Relaxed point defects in Cd2ZnMgTe4 (I-4)

Each is one defect in a periodic cell, named by the atoms that it adds and removes. Nearby atoms may have rearranged, and its site needn't be the most stable one. Unless it was free, the lattice is the bulk crystal's, which may come from another functional.

Mg in place of one Te atom (Cd12Mg7Te23Zn6, charge -1, atomic moments summing to 0.4 μB), relaxed in r2SCAN:
48
Lattice="3.2127 -9.6382 -6.4115 3.2127 9.6382 -6.4115 9.6382 -3.2127 6.4115" pbc="T T T"
Cd 6.423 -0.007 -12.794
Cd 6.519 -3.207 -9.605
Cd 6.349 3.234 -9.637
Te 4.907 -4.944 -8.007
Te 8.011 -1.476 -7.964
Te 4.924 1.465 -7.965
Zn 7.251 0.793 -6.526
Zn 6.419 -6.438 -6.396
Zn 12.758 -0.08 -6.398
Cd 3.271 3.142 -6.426
Zn 6.436 6.332 -6.416
Cd 9.712 -3.054 -6.32
Cd 9.216 2.624 -6.318
Te 7.963 -4.88 -4.897
Te 4.927 -7.979 -4.844
Te 14.366 -4.82 -4.754
Te 4.93 -1.644 -4.829
Te 5.013 4.756 -4.79
Te 11.137 -1.256 -4.689
Mg 6.78 0.057 -3.618
Cd 9.156 1.557 -3.538
Mg 12.759 -3.029 -3.256
Mg 6.483 -9.692 -3.234
Cd 9.654 -6.461 -3.249
Cd 3.156 -0.111 -3.225
Mg 6.376 -3.373 -3.127
Mg 6.657 3.158 -3.116
Te 8.123 -1.684 -1.718
Te 8.13 -8.157 -1.612
Te 11.199 -4.704 -1.61
Te 4.796 1.645 -1.602
Te 11.181 -11.176 -1.548
Te 4.747 -4.858 -1.493
Te 1.642 -1.752 -1.511
Te 11.244 1.715 -1.517
Te 8.146 4.794 -1.438
Cd 12.803 -6.488 -0.086
Zn 9.571 -3.327 -0.013
Cd 6.496 -0.101 -0.009
Zn 9.767 3.246 0.033
Te 7.998 -4.922 1.415
Te 11.108 -8.085 1.504
Te 4.748 -1.728 1.519
Te 11.115 -1.734 1.518
Te 8.179 1.646 1.515
Mg 9.604 -6.399 3.175
Cd 6.494 -3.287 3.16
Mg 9.634 -0.047 3.19

Mg in place of one Te atom (Cd12Mg7Te23Zn6, charge -3, atomic moments summing to 0.4 μB), loosely relaxed in r2SCAN:
48
Lattice="3.2127 -9.6382 -6.4115 3.2127 9.6382 -6.4115 9.6382 -3.2127 6.4115" pbc="T T T"
Cd 6.609 -3.107 -9.569
Mg 9.624 -0.019 -9.556
Cd 6.339 3.228 -9.605
Te 4.944 -4.928 -8.023
Te 4.917 1.458 -7.969
Te 7.915 -1.338 -7.833
Zn 6.493 -6.499 -6.452
Cd 9.703 -3.119 -6.543
Zn 12.743 -0.033 -6.469
Cd 3.374 3.257 -6.458
Cd 16.032 -3.181 -6.382
Zn 6.422 6.408 -6.412
Zn 7.147 1.204 -6.042
Cd 9.246 2.89 -6.042
Te 4.92 -7.953 -4.851
Te 7.984 -4.873 -4.934
Te 14.359 -4.854 -4.815
Te 4.854 -1.698 -4.807
Te 11.237 -1.437 -4.837
Te 5.04 4.853 -4.777
Cd 9.425 1.042 -3.848
Mg 7.02 2.947 -3.771
Mg 6.836 -0.018 -3.685
Cd 9.645 -6.463 -3.256
Mg 12.824 -3.069 -3.267
Mg 6.377 -3.382 -3.165
Cd 3.221 -0.04 -3.184
Mg 12.803 3.235 -3.196
Te 8.101 -1.749 -1.652
Te 4.901 1.745 -1.702
Te 11.198 -11.12 -1.597
Te 8.062 -8.054 -1.569
Te 11.216 -4.707 -1.61
Te 8.087 4.662 -1.638
Te 4.725 -4.778 -1.519
Te 1.63 -1.689 -1.522
Te 11.237 1.671 -1.532
Cd 12.805 -6.523 -0.071
Cd 6.454 -0.046 -0.065
Zn 9.735 3.257 -0.071
Zn 9.645 -3.247 0.01
Te 11.072 -8.098 1.515
Te 8.122 -4.792 1.48
Te 11.217 -1.662 1.502
Te 4.726 -1.639 1.55
Te 8.183 1.663 1.487
Mg 9.689 -0.008 3.142
Cd 6.459 -3.26 3.168

Cd in place of one Te atom (Cd13Mg6Te23Zn6, charge +2), relaxed in r2SCAN:
48
Lattice="3.2127 -9.6382 -6.4115 3.2127 9.6382 -6.4115 9.6382 -3.2127 6.4115" pbc="T T T"
Cd 6.437 -3.233 -9.651
Te 4.901 -4.917 -7.983
Te 8.004 -1.534 -7.968
Te 4.842 1.561 -7.984
Zn 6.081 -0.328 -6.759
Zn 6.402 -6.427 -6.418
Cd 9.61 -3.261 -6.356
Cd 3.2 3.237 -6.353
Te 4.908 -7.991 -4.898
Te 11.299 -1.527 -4.874
Te 4.97 4.862 -4.872
Te 7.919 -4.925 -4.846
Te 14.36 -4.869 -4.831
Te 4.846 -1.588 -4.845
Cd 7.206 0.698 -4.184
Mg 6.39 -9.599 -3.221
Cd 3.258 -6.46 -3.248
Cd 9.664 -6.449 -3.217
Mg 6.413 -3.261 -3.237
Mg 12.823 -3.204 -3.224
Cd 3.135 0.018 -3.193
Cd 9.832 -0.14 -2.964
Mg 6.318 3.386 -3.005
Te 8.107 -8.168 -1.557
Te 4.722 -4.714 -1.553
Te 11.176 -4.714 -1.562
Te 11.181 -11.132 -1.531
Te 1.665 -1.716 -1.538
Te 8.038 -1.745 -1.525
Te 4.749 1.669 -1.547
Te 11.204 1.765 -1.509
Te 8.133 4.757 -1.515
Cd 6.826 -6.049 -0.345
Cd 12.771 -6.517 -0.07
Zn 9.666 -9.638 0.027
Zn 3.232 -3.159 0.029
Zn 9.691 -3.214 0.025
Cd 12.824 6.405 -0.009
Cd 6.424 0.01 0.058
Zn 9.627 3.229 0.058
Te 11.143 -8.112 1.586
Te 8.177 -4.686 1.637
Te 4.705 -1.634 1.582
Te 11.137 -1.632 1.559
Te 8.142 1.658 1.561
Mg 9.67 -6.434 3.212
Cd 6.399 -3.142 3.23
Mg 9.624 0.004 3.231

Cd in place of one Te atom (Cd13Mg6Te23Zn6, charge -4), loosely relaxed in r2SCAN:
48
Lattice="3.2127 -9.6382 -6.4115 3.2127 9.6382 -6.4115 9.6382 -3.2127 6.4115" pbc="T T T"
Cd 6.426 0.012 -12.804
Cd 6.456 -3.241 -9.588
Cd 6.327 3.31 -9.57
Te 8.023 -1.542 -8.016
Te 4.921 1.478 -7.965
Te 4.841 -4.918 -7.926
Zn 7.445 0.875 -6.644
Cd 3.276 3.235 -6.48
Cd 9.647 -3.221 -6.406
Zn 6.4 -6.441 -6.349
Cd 3.17 -3.193 -6.275
Cd 8.513 3.022 -5.437
Te 11.486 -1.697 -4.922
Te 4.96 -1.509 -4.918
Te 4.872 -7.968 -4.782
Te 7.902 -4.853 -4.809
Te 14.384 -4.894 -4.826
Te 4.912 4.901 -4.846
Cd 10.09 0.868 -4.393
Cd 7.316 0.512 -3.993
Mg 6.592 3.179 -3.345
Mg 6.511 -9.672 -3.195
Cd 9.585 -6.51 -3.165
Mg 12.889 -3.227 -3.152
Cd 3.302 -0.023 -3.215
Mg 12.727 3.231 -3.194
Mg 6.366 -3.126 -3.144
Te 11.24 -11.182 -1.655
Te 8.233 -1.657 -1.667
Te 4.772 -4.715 -1.555
Te 11.174 -4.745 -1.556
Te 1.634 -1.682 -1.578
Te 11.155 1.636 -1.555
Te 8.025 -8.109 -1.495
Te 4.759 1.791 -1.531
Te 8.109 4.713 -1.513
Zn 9.599 -9.719 -0.146
Zn 3.206 -3.24 -0.068
Cd 6.521 -0.04 -0.137
Zn 9.555 -3.218 0.02
Zn 9.712 3.193 -0.014
Te 8.071 -4.851 1.436
Te 11.016 -8.114 1.531
Te 4.762 -1.655 1.478
Te 11.214 -1.679 1.525
Te 8.149 1.662 1.548
Cd 6.447 -3.318 3.114
Mg 9.712 -0.011 3.146

Cd in place of one Te atom (Cd13Mg6Te23Zn6, charge -3, atomic moments summing to 0.4 μB), loosely relaxed in r2SCAN:
48
Lattice="3.2127 -9.6382 -6.4115 3.2127 9.6382 -6.4115 9.6382 -3.2127 6.4115" pbc="T T T"
Cd 6.476 -3.262 -9.625
Te 4.836 1.506 -8.062
Te 4.856 -4.911 -7.955
Te 7.999 -1.522 -8.047
Zn 7.026 0.686 -6.647
Zn 12.757 -0.042 -6.512
Cd 3.221 -9.603 -6.397
Zn 6.411 -6.442 -6.384
Cd 9.645 -3.188 -6.434
Cd 3.326 3.177 -6.361
Cd 8.837 2.535 -5.953
Te 4.93 -1.576 -4.895
Te 11.318 -1.533 -4.873
Te 4.882 -7.944 -4.799
Te 14.386 -4.854 -4.818
Te 7.911 -4.842 -4.848
Te 5.029 4.853 -4.818
Cd 7.226 0.425 -4.004
Cd 9.968 1.02 -3.866
Mg 6.733 3.094 -3.377
Mg 6.496 -9.653 -3.224
Cd 9.588 -6.463 -3.196
Cd 3.142 -6.301 -3.184
Mg 12.779 -3.199 -3.239
Cd 3.319 -0.007 -3.2
Mg 6.388 -3.181 -3.12
Te 8.233 -1.658 -1.66
Te 11.212 -11.139 -1.606
Te 11.161 -4.727 -1.559
Te 4.795 1.81 -1.559
Te 8.134 4.736 -1.558
Te 8.012 -8.078 -1.53
Te 4.802 -4.777 -1.497
Te 1.688 -1.658 -1.543
Te 11.325 1.747 -1.417
Cd 6.511 -0.023 -0.145
Zn 3.252 -3.234 -0.047
Zn 9.543 -3.235 0.038
Zn 9.695 3.249 0.005
Cd 12.793 -6.428 0.074
Te 8.056 -4.87 1.444
Te 11.019 -8.092 1.534
Te 4.78 -1.641 1.486
Te 8.147 1.683 1.533
Te 11.187 -1.693 1.554
Cd 6.504 -3.264 3.113
Mg 9.597 -6.331 3.216
Mg 9.681 0.005 3.158

Zn in place of one Te atom (Cd12Mg6Te23Zn7, charge +2), loosely relaxed in r2SCAN:
48
Lattice="3.2127 -9.6382 -6.4115 3.2127 9.6382 -6.4115 9.6382 -3.2127 6.4115" pbc="T T T"
Cd 6.436 -3.233 -9.617
Te 4.9 -4.917 -7.969
Te 8.009 -1.508 -7.979
Te 4.82 1.581 -8.032
Zn 6.175 -0.209 -6.691
Zn 6.431 -6.427 -6.431
Cd 3.236 -3.2 -6.436
Cd 9.599 -3.25 -6.365
Zn 7.19 2.22 -5.833
Te 4.925 -7.987 -4.904
Te 14.399 -4.901 -4.864
Te 11.348 -1.553 -4.899
Te 4.98 4.86 -4.895
Te 7.93 -4.921 -4.845
Te 4.922 -1.504 -4.841
Cd 3.24 -6.427 -3.317
Mg 12.83 -3.28 -3.264
Mg 6.454 -3.214 -3.263
Mg 6.412 -9.612 -3.241
Cd 9.636 -6.433 -3.164
Cd 3.17 0.017 -3.205
Mg 6.308 3.385 -3.011
Cd 10.022 -0.358 -2.804
Te 4.72 -4.702 -1.6
Te 1.659 -1.703 -1.565
Te 4.767 1.671 -1.559
Te 11.18 -11.131 -1.547
Te 8.069 -8.163 -1.53
Te 11.181 -4.708 -1.543
Te 8.032 -1.741 -1.5
Te 11.205 1.758 -1.508
Te 8.128 4.746 -1.52
Cd 6.602 -6.226 -0.179
Zn 9.689 -9.614 0.007
Zn 9.622 -3.25 0.028
Zn 3.231 -3.149 -0.022
Cd 6.426 0.03 0.062
Cd 12.804 0.005 0.077
Zn 9.609 3.21 0.065
Te 11.158 -8.058 1.534
Te 8.113 -4.752 1.623
Te 4.713 -1.653 1.56
Te 11.11 -1.671 1.566
Te 8.123 1.673 1.594
Mg 9.665 -6.44 3.201
Cd 6.405 -3.158 3.225
Mg 9.634 0.01 3.228
Cd 9.625 -3.213 6.389

Zn in place of one Te atom (Cd12Mg6Te23Zn7, charge +4), relaxed in r2SCAN:
48
Lattice="3.2127 -9.6382 -6.4115 3.2127 9.6382 -6.4115 9.6382 -3.2127 6.4115" pbc="T T T"
Mg 9.638 -0.004 -9.598
Cd 6.239 -3.141 -9.492
Te 8.06 -1.625 -7.971
Te 4.934 -5.021 -7.94
Te 4.89 1.526 -7.939
Zn 6.029 3.587 -6.867
Zn 6.106 -0.5 -6.761
Cd 3.249 -3.304 -6.453
Zn 6.49 -6.496 -6.396
Cd 9.668 -3.321 -6.293
Te 4.984 -8.066 -4.903
Te 14.401 -4.881 -4.884
Te 11.314 -1.511 -4.875
Te 4.992 4.861 -4.877
Te 7.981 -4.998 -4.812
Te 4.874 -1.598 -4.823
Cd 3.268 -6.495 -3.483
Mg 12.739 -3.308 -3.355
Mg 6.576 -3.174 -3.365
Cd 9.74 -6.467 -3.151
Cd 3.202 -0.01 -3.182
Cd 9.986 -0.383 -2.748
Mg 6.148 3.533 -2.741
Te 8.146 -8.203 -1.561
Te 1.697 -1.738 -1.554
Te 11.195 -11.166 -1.497
Te 4.778 -4.753 -1.545
Te 11.25 -4.725 -1.516
Te 8.03 -1.807 -1.454
Te 4.784 1.584 -1.507
Te 11.21 1.75 -1.517
Te 8.188 4.736 -1.48
Cd 6.943 -6.104 -0.307
Zn 9.696 -9.651 0.02
Zn 9.682 -3.276 0.038
Zn 3.322 -2.991 0.025
Cd 0.03 -0.023 -0.037
Cd 6.491 0.009 0.107
Cd 12.615 -0.006 0.145
Zn 9.631 3.165 0.087
Te 11.156 -8.092 1.54
Te 11.104 -1.732 1.635
Te 4.786 -1.639 1.64
Te 8.188 1.635 1.611
Te 8.205 -4.73 1.681
Mg 9.706 -6.472 3.218
Cd 6.451 -3.185 3.26
Mg 9.622 -0.04 3.267

Zn in place of one Te atom (Cd12Mg6Te23Zn7, charge -2), relaxed in r2SCAN:
48
Lattice="3.2127 -9.6382 -6.4115 3.2127 9.6382 -6.4115 9.6382 -3.2127 6.4115" pbc="T T T"
Cd 6.42 -0.007 -12.777
Cd 6.596 -3.375 -9.708
Mg 9.643 0.005 -9.582
Te 4.791 1.473 -8.12
Te 4.9 -4.944 -8.011
Te 7.912 -1.54 -8.045
Zn 6.449 -6.445 -6.439
Cd 9.649 -3.114 -6.438
Zn 12.697 -0.007 -6.392
Zn 6.354 0.059 -6.386
Cd 3.327 3.182 -6.413
Zn 6.493 6.328 -6.4
Cd 9.535 3.201 -6.153
Zn 7.9 1.476 -5.354
Te 4.931 -7.955 -4.85
Te 7.952 -4.862 -4.906
Te 4.834 -1.603 -4.921
Te 14.39 -4.866 -4.758
Te 11.034 -1.287 -4.774
Te 5.191 4.619 -4.805
Mg 12.666 -3.075 -3.359
Cd 9.651 -6.456 -3.263
Mg 6.446 -3.156 -3.262
Cd 3.209 -6.383 -3.184
Cd 3.245 -0.064 -3.164
Mg 12.858 3.21 -3.175
Mg 6.877 2.829 -3.144
Cd 8.906 0.732 -2.997
Te 8.088 -8.065 -1.586
Te 4.823 -4.669 -1.63
Te 11.199 -4.713 -1.618
Te 8.14 -1.723 -1.562
Te 4.814 1.677 -1.551
Te 11.162 -11.132 -1.492
Te 1.678 -1.743 -1.474
Te 11.253 1.685 -1.493
Te 8.145 4.734 -1.49
Cd 12.8 -6.48 -0.038
Zn 9.711 -3.186 -0.005
Cd 6.445 -0.082 0.011
Zn 9.768 3.247 0.022
Te 11.095 -8.113 1.537
Te 8.185 1.643 1.523
Te 8.242 -4.704 1.568
Te 4.724 -1.696 1.6
Te 11.222 -1.661 1.585
Cd 6.485 -3.243 3.221
Mg 9.631 -0.041 3.21

Zn in place of one Te atom (Cd12Mg6Te23Zn7, charge -4), loosely relaxed in r2SCAN:
48
Lattice="3.2127 -9.6382 -6.4115 3.2127 9.6382 -6.4115 9.6382 -3.2127 6.4115" pbc="T T T"
Cd 6.429 -3.224 -9.637
Te 8.057 -1.557 -8.084
Te 4.903 1.477 -8.021
Te 4.862 -4.897 -7.942
Zn 7.108 0.494 -6.504
Cd 3.31 3.219 -6.461
Cd 9.67 -3.202 -6.411
Zn 6.416 -6.443 -6.35
Cd 3.21 -3.169 -6.269
Cd 8.633 2.559 -5.475
Te 14.373 -4.859 -4.882
Te 11.447 -1.596 -4.921
Te 5.007 -1.478 -4.94
Te 4.936 4.98 -4.915
Te 4.888 -7.961 -4.781
Te 7.921 -4.828 -4.818
Zn 7.064 0.842 -4.107
Cd 9.56 0.345 -3.727
Mg 6.605 3.264 -3.439
Mg 6.554 -9.644 -3.223
Cd 9.589 -6.478 -3.16
Mg 12.851 -3.206 -3.206
Cd 3.369 0.056 -3.24
Mg 12.801 3.248 -3.213
Cd 3.178 -6.311 -3.132
Mg 6.38 -3.118 -3.147
Te 11.247 -11.144 -1.637
Te 11.193 -4.735 -1.553
Te 8.257 -1.709 -1.601
Te 1.702 -1.641 -1.619
Te 11.219 1.662 -1.563
Te 8.121 4.755 -1.571
Te 8.011 -8.074 -1.484
Te 4.848 -4.752 -1.51
Te 4.786 1.862 -1.546
Cd 6.536 0.023 -0.198
Zn 9.61 -9.647 -0.126
Zn 3.285 -3.194 -0.116
Zn 9.699 3.213 -0.071
Cd 0.045 0.025 -0.012
Zn 9.549 -3.277 0.077
Te 11.078 -8.111 1.539
Te 8.054 -4.922 1.454
Te 11.21 -1.665 1.526
Te 4.819 -1.618 1.457
Te 8.156 1.698 1.528
Cd 6.51 -3.279 3.095
Mg 9.71 0.022 3.141

Zn in place of one Te atom (Cd12Mg6Te23Zn7, charge -3, atomic moments summing to 0.4 μB), loosely relaxed in r2SCAN:
48
Lattice="3.2127 -9.6382 -6.4115 3.2127 9.6382 -6.4115 9.6382 -3.2127 6.4115" pbc="T T T"
Cd 6.488 -3.244 -9.651
Te 8.004 -1.494 -8.062
Te 4.83 1.553 -8.124
Te 4.887 -4.905 -7.974
Zn 6.872 0.597 -6.652
Cd 3.254 -9.602 -6.422
Zn 6.442 -6.424 -6.39
Cd 9.639 -3.16 -6.422
Cd 3.324 3.199 -6.383
Cd 3.22 -3.195 -6.326
Cd 8.871 2.342 -5.727
Te 4.996 -1.518 -4.926
Te 11.3 -1.486 -4.862
Te 4.912 -7.939 -4.819
Te 7.929 -4.831 -4.84
Te 14.395 -4.838 -4.844
Te 5.038 4.874 -4.848
Zn 7.07 0.733 -4.256
Cd 9.546 0.567 -3.453
Mg 12.77 -3.192 -3.265
Mg 6.684 3.125 -3.319
Mg 6.526 -9.634 -3.231
Cd 9.588 -6.467 -3.175
Cd 3.217 -6.263 -3.193
Cd 3.344 0.003 -3.231
Mg 6.388 -3.158 -3.138
Te 11.221 -11.136 -1.606
Te 11.192 -4.737 -1.563
Te 1.708 -1.669 -1.576
Te 8.25 -1.678 -1.624
Te 8.006 -8.07 -1.499
Te 4.859 -4.784 -1.477
Te 11.299 1.737 -1.479
Te 4.799 1.798 -1.547
Te 8.137 4.76 -1.549
Zn 9.566 -9.655 -0.098
Zn 3.292 -3.227 -0.077
Cd 6.529 -0.01 -0.139
Zn 9.561 -3.27 0.036
Zn 9.707 3.246 -0.01
Te 8.045 -4.896 1.435
Te 11.071 -8.09 1.516
Te 11.196 -1.689 1.535
Te 4.802 -1.634 1.487
Te 8.16 1.693 1.536
Cd 6.524 -3.266 3.106
Mg 9.61 -6.348 3.175
Mg 9.695 0.007 3.156

One interstitial Cd atom (Cd25Mg12Te48Zn12, charge +2), relaxed in r2SCAN:
97
Lattice="-9.6382 -9.6382 -6.4115 9.6382 -9.6382 -6.4115 6.4255 -6.4255 12.8229" pbc="T T T"
Te 1.712 -17.607 -11.285
Cd 0.008 -16.084 -9.643
Te 1.568 -20.798 -7.993
Te -4.882 -14.37 -7.975
Te 1.516 -14.326 -8.004
Cd 3.207 -16.057 -6.604
Zn 6.577 -12.717 -6.571
Zn -0.022 -12.845 -6.414
Cd -3.212 -9.646 -6.412
Te 4.936 -20.848 -4.888
Te 1.474 -17.742 -4.871
Te -1.529 -14.389 -4.877
Te 4.942 -14.382 -4.859
Te -4.924 -11.309 -4.875
Te 1.487 -11.287 -4.887
Te 7.944 -11.297 -4.854
Te -1.506 -7.979 -4.872
Te 4.912 -7.969 -4.867
Cd 3.211 -16.077 -3.343
Cd -3.207 -6.423 -3.25
Cd 3.207 -19.435 -3.205
Mg -0.143 -16.069 -3.193
Mg 6.56 -16.065 -3.191
Cd -3.246 -12.86 -3.222
Cd 9.661 -12.876 -3.245
Cd 3.205 -12.697 -3.191
Mg -6.424 -9.64 -3.243
Mg 0.001 -9.617 -3.215
Mg 6.41 -9.629 -3.235
Cd 3.207 -6.427 -3.212
Te 4.76 -24.007 -1.554
Te -1.704 -11.118 -1.595
Te -4.739 -8.148 -1.591
Te 1.668 -8.135 -1.565
Te 8.071 -8.114 -1.574
Te -1.648 -4.747 -1.579
Te 4.802 -17.606 -1.522
Te 1.622 -14.534 -1.522
Te 8.126 -14.53 -1.535
Te 4.79 -11.119 -1.523
Zn 9.489 -9.797 -0.17
Zn 9.67 -16.075 -0.015
Cd 6.426 -12.864 0.01
Zn -3.218 -9.627 0.002
Zn 3.2 -9.614 0.001
Cd 0.026 -6.431 -0.003
Cd 6.392 -6.428 0.006
Zn 3.224 -3.222 -0.015
Cd 6.586 -19.449 0.144
Zn 3.216 -16.068 0.092
Cd -0.162 -12.693 0.138
Te -1.687 -8.106 1.537
Te 1.725 -4.77 1.539
Te 4.692 -20.95 1.561
Te 1.694 -17.626 1.559
Te 8.137 -17.586 1.554
Te -1.711 -14.547 1.563
Te 4.726 -14.511 1.568
Te 11.144 -14.524 1.55
Te 1.726 -11.183 1.558
Te 8.125 -11.187 1.571
Te 4.71 -8.096 1.556
Mg 3.202 -19.277 3.223
Mg 9.656 -19.278 3.179
Cd 0.008 -16.074 3.229
Cd 6.417 -16.072 3.226
Cd 12.866 -16.052 3.187
Mg -3.224 -12.873 3.209
Mg 3.211 -12.854 3.226
Mg 9.635 -12.878 3.197
Cd 0.022 -9.621 3.211
Cd 6.391 -9.64 3.211
Mg 3.214 -6.426 3.204
Te 11.293 -17.759 4.84
Te 7.964 -14.357 4.85
Te -1.514 -11.377 4.816
Te 4.871 -17.777 4.855
Te 1.558 -14.372 4.852
Te 11.269 -11.374 4.882
Te 4.874 -11.349 4.859
Te 7.939 -7.959 4.884
Te 1.563 -7.935 4.853
Te 4.878 -4.925 4.853
Cd -3.188 -16.058 6.389
Cd 9.637 -16.043 6.398
Zn 0.025 -12.873 6.398
Zn 6.421 -12.853 6.409
Zn 12.855 -12.874 6.405
Cd 9.615 -9.651 6.431
Cd 3.219 -9.642 6.412
Zn 6.395 -6.428 6.416
Cd 3.208 -3.245 6.401
Te 1.502 -11.307 7.948
Te 7.923 -11.318 7.966
Te 4.916 -7.977 7.969
Mg 6.441 -9.631 9.6
Te 8.093 -8.142 11.267

One interstitial Zn atom (Cd24Mg12Te48Zn13, charge +2), relaxed in r2SCAN:
97
Lattice="-9.6382 -9.6382 -6.4115 9.6382 -9.6382 -6.4115 6.4255 -6.4255 12.8229" pbc="T T T"
Te 1.709 -17.616 -11.289
Cd 0.01 -16.08 -9.657
Te 1.578 -20.794 -7.981
Te -4.88 -14.375 -7.977
Te 1.518 -14.333 -8.01
Cd 3.214 -16.073 -6.622
Zn 6.55 -12.727 -6.547
Zn -0.023 -12.851 -6.42
Cd -3.214 -9.648 -6.412
Te 4.955 -20.87 -4.903
Te -1.524 -14.396 -4.879
Te -4.922 -11.318 -4.875
Te 1.488 -11.286 -4.894
Te -1.502 -7.981 -4.875
Te 4.927 -7.974 -4.866
Te 1.57 -17.685 -4.813
Te 4.861 -14.468 -4.808
Te 7.934 -11.312 -4.844
Zn 3.232 -16.098 -3.336
Cd 3.218 -19.473 -3.214
Mg -0.121 -16.072 -3.208
Mg 6.554 -16.082 -3.201
Cd -3.239 -12.865 -3.222
Cd 9.665 -12.876 -3.233
Cd 3.213 -12.687 -3.21
Mg -6.42 -9.645 -3.246
Mg 0.001 -9.621 -3.217
Mg 6.424 -9.626 -3.223
Cd -3.208 -6.429 -3.25
Cd 3.212 -6.433 -3.217
Te 4.776 -24.018 -1.571
Te 4.738 -17.566 -1.598
Te 1.704 -14.598 -1.596
Te -1.667 -11.153 -1.596
Te -4.725 -8.168 -1.597
Te 1.673 -8.14 -1.568
Te 8.09 -8.105 -1.563
Te -1.666 -4.75 -1.557
Te 8.122 -14.539 -1.544
Te 4.796 -11.121 -1.528
Zn 9.509 -9.783 -0.155
Zn 9.667 -16.085 -0.023
Cd 6.436 -12.863 0.002
Zn -3.187 -9.655 -0.017
Zn 3.201 -9.622 0
Cd 0.031 -6.436 -0.002
Cd 6.392 -6.429 0.007
Zn 3.225 -3.227 -0.017
Cd 6.56 -19.427 0.107
Zn 3.226 -16.09 0.106
Cd -0.071 -12.775 0.053
Te 4.694 -20.948 1.542
Te 8.124 -17.592 1.54
Te -1.676 -14.55 1.525
Te 11.146 -14.542 1.546
Te 1.73 -11.211 1.534
Te -1.679 -8.122 1.53
Te 1.727 -4.77 1.543
Te 1.693 -17.637 1.56
Te 4.734 -14.515 1.56
Te 8.139 -11.182 1.569
Te 4.711 -8.102 1.551
Mg 3.205 -19.287 3.22
Mg 9.65 -19.284 3.168
Cd 0.004 -16.076 3.224
Cd 6.417 -16.077 3.224
Cd 12.871 -16.068 3.185
Mg -3.193 -12.893 3.183
Mg 3.216 -12.86 3.221
Mg 9.638 -12.891 3.192
Cd 0.032 -9.649 3.191
Cd 6.393 -9.644 3.207
Mg 3.215 -6.433 3.202
Te 11.285 -17.77 4.844
Te 1.556 -14.374 4.847
Te 7.965 -14.363 4.847
Te -1.519 -11.379 4.811
Te 1.559 -7.949 4.843
Te 4.889 -4.941 4.848
Te 4.871 -17.782 4.852
Te 4.879 -11.354 4.854
Te 11.273 -11.392 4.882
Te 7.957 -7.966 4.866
Cd -3.193 -16.074 6.39
Cd 9.643 -16.039 6.4
Zn 0.024 -12.875 6.397
Zn 6.425 -12.854 6.408
Zn 12.871 -12.893 6.391
Cd 9.617 -9.66 6.426
Cd 3.222 -9.645 6.408
Zn 6.419 -6.444 6.407
Cd 3.215 -3.265 6.396
Te 1.505 -11.312 7.946
Te 7.924 -11.321 7.969
Te 4.926 -7.987 7.962
Mg 6.433 -9.642 9.611
Te 8.094 -8.149 11.266

Te in place of one Cd atom (Cd23Mg12Te49Zn12, charge +2), relaxed in r2SCAN:
96
Lattice="-9.6382 -9.6382 -6.4115 9.6382 -9.6382 -6.4115 6.4255 -6.4255 12.8229" pbc="T T T"
Te 1.778 -17.508 -11.23
Cd -0.083 -16.002 -9.541
Te -4.874 -14.361 -7.967
Te 1.558 -14.355 -7.956
Te 1.55 -20.775 -7.948
Zn 6.356 -12.93 -6.522
Cd 3.211 -16.073 -6.403
Zn -0.009 -12.847 -6.401
Cd -3.174 -9.643 -6.401
Cd 3.173 -9.637 -6.405
Zn -6.34 -12.928 -6.313
Te 4.91 -20.82 -4.854
Te 1.504 -17.725 -4.855
Te -1.503 -14.395 -4.852
Te 4.927 -14.386 -4.851
Te 1.501 -11.311 -4.854
Te -1.486 -7.972 -4.855
Te 4.894 -7.974 -4.85
Te 7.859 -11.404 -4.814
Te -4.894 -11.3 -4.845
Cd 3.216 -19.258 -3.206
Mg 0.007 -16.056 -3.202
Mg 6.433 -16.067 -3.207
Cd -3.183 -12.859 -3.179
Cd 3.2 -12.845 -3.202
Mg -6.384 -9.694 -3.16
Mg 0.004 -9.642 -3.201
Mg 6.377 -9.584 -3.162
Cd -3.208 -6.457 -3.224
Cd 3.186 -6.426 -3.18
Cd 9.721 -12.914 -3.136
Te 4.656 -23.909 -1.601
Te -1.654 -17.576 -1.561
Te 4.76 -17.562 -1.558
Te 1.672 -14.559 -1.554
Te 4.767 -11.154 -1.558
Te -4.76 -8.128 -1.553
Te -1.656 -4.744 -1.567
Te 8.086 -14.557 -1.549
Te -1.656 -11.141 -1.545
Te 1.672 -8.144 -1.548
Te 8.086 -8.141 -1.538
Cd -0.006 -19.266 0.002
Cd 6.432 -19.243 -0.007
Zn -3.194 -16.075 -0.023
Zn 3.224 -16.055 -0.007
Zn 9.64 -16.068 -0.001
Cd -6.403 -12.867 0.003
Cd 0.029 -12.837 -0.013
Cd 6.429 -12.848 0.011
Zn -3.204 -9.647 0
Zn 3.225 -9.643 0.003
Zn 9.635 -9.64 0.027
Cd -0.001 -6.462 0.001
Cd 6.427 -6.425 0.043
Te 1.719 -17.619 1.548
Te -1.707 -14.513 1.535
Te 4.723 -14.517 1.549
Te 11.139 -14.503 1.55
Te 4.72 -20.909 1.559
Te 8.129 -17.595 1.553
Te 1.719 -11.182 1.554
Te 8.134 -11.186 1.559
Te -1.716 -8.094 1.555
Te 4.725 -8.1 1.557
Te 1.711 -4.79 1.557
Cd 12.793 -16.136 3.135
Cd 0.07 -15.979 3.132
Mg 9.61 -19.275 3.185
Mg 3.215 -19.248 3.232
Cd 6.422 -16.052 3.206
Mg 9.625 -12.855 3.212
Mg -3.153 -12.805 3.156
Mg 3.245 -12.832 3.187
Cd 0.023 -9.618 3.18
Cd 6.432 -9.64 3.207
Mg 3.236 -6.448 3.224
Te -1.544 -11.319 4.845
Te 11.305 -11.341 4.848
Te 4.893 -17.766 4.86
Te 11.273 -17.766 4.852
Te 1.589 -14.36 4.854
Te 7.969 -14.352 4.861
Te 4.89 -11.34 4.861
Te 1.548 -7.932 4.862
Te 4.89 -4.924 4.859
Zn 0.092 -12.766 6.3
Te -3.208 -16.061 6.408
Zn 6.427 -12.851 6.408
Cd 3.217 -9.644 6.385
Zn 12.763 -12.767 6.512
Te 1.507 -11.308 7.977
Te 7.946 -11.304 7.967
Te 4.932 -7.975 7.953
Mg 6.379 -9.681 9.573
Te 8.204 -8.207 11.22
